Computed properties of Sr2Ca2Sn3GeN4 (Pm)

Sr2Ca2Sn3GeN4 was derived from CaGeN (P4/nmm; itself a constructed crystal) by making a 2 + 2 superlattice of Ca and Sr (100) planes (on the ordered crystal's own axes), then replacing 75% of the Ge by Si in an ordered pattern, then replacing Si by Sn.

Structure relaxed by PBEsol in our DFT code. Relaxed separately: the hybrid HSE06 (our DFT code) and the hybrid HISS (our DFT code).

Computing times, on virtual CPUs of a shared AMD EPYC server
Method | k-points | One run
PBEsol (our DFT code) | 8×4×4 | 78 s on 1 CPU
MS-B86bl (VASP) | 8×4×4 | not given
r2SCAN (VASP) | 8×4×4 | not given
HSE06 (our DFT code) | 8×4×4 | 2.5 min on 6 CPUs
HISS (our DFT code) | 8×4×4 | 2.1 min on 6 CPUs
One run is the wall time to compute the 12-atom cell from scratch, at fixed geometry with those k-points, plus any analysis of its bands, orbitals and charges, which differs between methods.

HSE06 tends to make a metal's bands too wide and its moments too large, so a GGA is often nearer to measurement. HISS tends to make a metal's bands too wide and its moments too large, so a GGA is often nearer to measurement. HISS is a doubly range-separated hybrid on PBE, with exact exchange only at middle range. The density of states is a broadened average over interpolated bands, and can be 20% or more from the value at the Fermi level itself.

data_Sr2Ca2Sn3GeN4
_symmetry_space_group_name_H-M 'Pm'
_symmetry_Int_Tables_number 6
_cell_length_a 7.683
_cell_length_b 3.815
_cell_length_c 7.699
_cell_angle_alpha 90
_cell_angle_beta 90.04
_cell_angle_gamma 90
loop_
_atom_site_label
_atom_site_fract_x
_atom_site_fract_y
_atom_site_fract_z
N1 0.1611 0 0.2378
N2 0.1743 0 0.7614
N3 0.8404 0.5 0.9847
N4 0.8358 0.5 0.5179
Sr1 0.8466 0 0.2469
Ca1 0.8614 0 0.7539
Ca2 0.1453 0.5 0.9985
Sr2 0.1525 0.5 0.502
Sn1 0.4271 0 0.2449
Ge1 0.415 0 0.7533
Sn2 0.5714 0.5 0.9819
Sn3 0.5692 0.5 0.5167

Method | Formation energy (eV/atom) | Volume per atom (Å³) | Density of states within 0.4 eV of E_F (states/eV per atom)
PBEsol | −0.594 | 18.81 | 0.20
HSE06 | −0.450 | 19.13 | 0.15
HISS | n/a | 18.87 | 0.14

It has no band gap in PBEsol, and the states at the Fermi level are mainly Sn p and N p. It has none in HSE06 or HISS either. r2SCAN in our DFT code has no result, as its relaxation didn't settle in 14 steps. The machine-learned potential MACE-MPA-0 has no result, as it relaxes the parent to another structure.